Relaxed structures from a DFT study of a free-standing 3.11 nm thick (111) film of Ir (Fm-3m); 14 atomic layers, with 7.8 O atoms/nm² adsorbed in an ordered layer on the top face

They can include metastable forms, forms that only their symmetry keeps from distorting, and reference structures, such as a clean host or a free molecule. Many lattices were held, and may come from another functional.

A film (28 Ir and 1 O atoms), relaxed in PBEsol:
29
Lattice="4.0861 2.3591 0 -1.362 2.3591 0 0 0 43.9" pbc="T T F"
Ir 1.36 0.8 7.675
Ir 2.723 3.16 7.676
Ir 0 0.014 9.835
Ir 1.362 2.374 9.833
Ir 0.002 1.587 12.029
Ir 2.725 1.587 12.031
Ir 1.366 0.801 14.243
Ir 2.729 3.16 14.245
Ir 0.007 0.013 16.45
Ir 1.369 2.372 16.452
Ir 0.014 1.585 18.66
Ir 2.737 1.585 18.661
Ir 0.022 3.158 20.867
Ir 2.747 3.158 20.866
Ir -1.331 2.37 23.072
Ir 1.394 2.371 23.074
Ir 0.04 1.583 25.284
Ir 1.402 3.942 25.283
Ir 0.045 3.154 27.494
Ir 2.766 3.153 27.489
Ir -1.318 2.366 29.696
Ir 1.409 2.367 29.698
Ir 0.055 1.585 31.911
Ir 1.415 3.941 31.909
Ir 0.056 3.156 34.073
Ir 2.774 3.153 34.134
Ir 1.403 2.36 36.307
Ir 2.696 4.679 36.369
O 0.064 1.586 37.599

A film (28 Ir and 1 O atoms), relaxed in r2SCAN:
29
Lattice="4.0861 2.3591 0 -1.362 2.3591 0 0 0 43.9" pbc="T T F"
Ir 1.36 0.801 7.544
Ir 2.722 3.16 7.543
Ir -0.004 0.013 9.717
Ir 1.358 2.372 9.719
Ir -0.003 1.586 11.931
Ir 2.722 1.587 11.93
Ir 1.359 0.8 14.162
Ir 2.721 3.159 14.161
Ir -0.004 0.013 16.387
Ir 1.358 2.372 16.386
Ir -0.006 1.585 18.613
Ir 2.719 1.585 18.611
Ir 1.357 0.799 20.836
Ir 2.719 3.158 20.835
Ir -0.003 0.014 23.061
Ir 1.358 2.372 23.059
Ir -0.004 1.586 25.286
Ir 2.718 1.585 25.287
Ir 1.354 0.797 27.51
Ir 2.718 3.158 27.512
Ir -0.004 0.013 29.732
Ir 1.354 2.37 29.735
Ir 0.001 1.589 31.965
Ir 2.73 1.592 31.962
Ir 2.725 3.161 34.14
Ir 1.359 0.8 34.208
Ir 4.059 2.359 36.397
Ir 1.26 2.316 36.468
O 2.721 1.586 37.696

A film (28 Ir and 1 O atoms), relaxed in PBEsol:
29
Lattice="4.0861 2.3591 0 -1.362 2.3591 0 0 0 43.9" pbc="T T F"
Ir 1.358 0.8 7.658
Ir 2.721 3.16 7.658
Ir -0.001 0.015 9.817
Ir 1.361 2.374 9.816
Ir 0.001 1.589 12.012
Ir 2.724 1.589 12.014
Ir 1.36 0.801 14.226
Ir 2.722 3.16 14.226
Ir -0.006 0.012 16.433
Ir 1.357 2.372 16.433
Ir -0.006 1.585 18.641
Ir 2.717 1.585 18.642
Ir 1.356 0.799 20.848
Ir 2.718 3.158 20.847
Ir 1.352 2.369 23.055
Ir 4.075 2.369 23.054
Ir -0.013 1.581 25.267
Ir 2.712 1.581 25.264
Ir 1.353 0.797 27.471
Ir 2.713 3.155 27.473
Ir 1.354 2.37 29.676
Ir 4.075 2.368 29.68
Ir -0.017 1.579 31.891
Ir 2.708 1.58 31.902
Ir 1.344 0.792 34.044
Ir 2.696 3.145 34.113
Ir 4.065 2.363 36.285
Ir 1.434 2.417 36.373
O 1.296 0.764 37.574

A film (28 Ir and 1 O atoms), relaxed in r2SCAN:
29
Lattice="4.0861 2.3591 0 -1.362 2.3591 0 0 0 43.9" pbc="T T F"
Ir 1.356 0.799 7.542
Ir 2.718 3.158 7.542
Ir -0.006 0.012 9.717
Ir 1.356 2.371 9.717
Ir -0.004 1.586 11.929
Ir 2.719 1.586 11.93
Ir 1.355 0.798 14.16
Ir 2.717 3.157 14.161
Ir 1.353 2.37 16.386
Ir 4.077 2.37 16.386
Ir -0.009 1.584 18.611
Ir 2.715 1.583 18.613
Ir 1.354 0.798 20.836
Ir 2.717 3.157 20.835
Ir 1.353 2.37 23.06
Ir 4.076 2.369 23.059
Ir -0.016 1.579 25.288
Ir 2.709 1.58 25.285
Ir 1.352 0.796 27.508
Ir 2.711 3.154 27.512
Ir 1.356 2.371 29.729
Ir 4.077 2.37 29.737
Ir -0.02 1.577 31.958
Ir 2.706 1.578 31.975
Ir 1.339 0.789 34.122
Ir 2.689 3.141 34.21
Ir 0.004 0.018 36.388
Ir 1.46 2.431 36.501
O 1.319 0.777 37.695
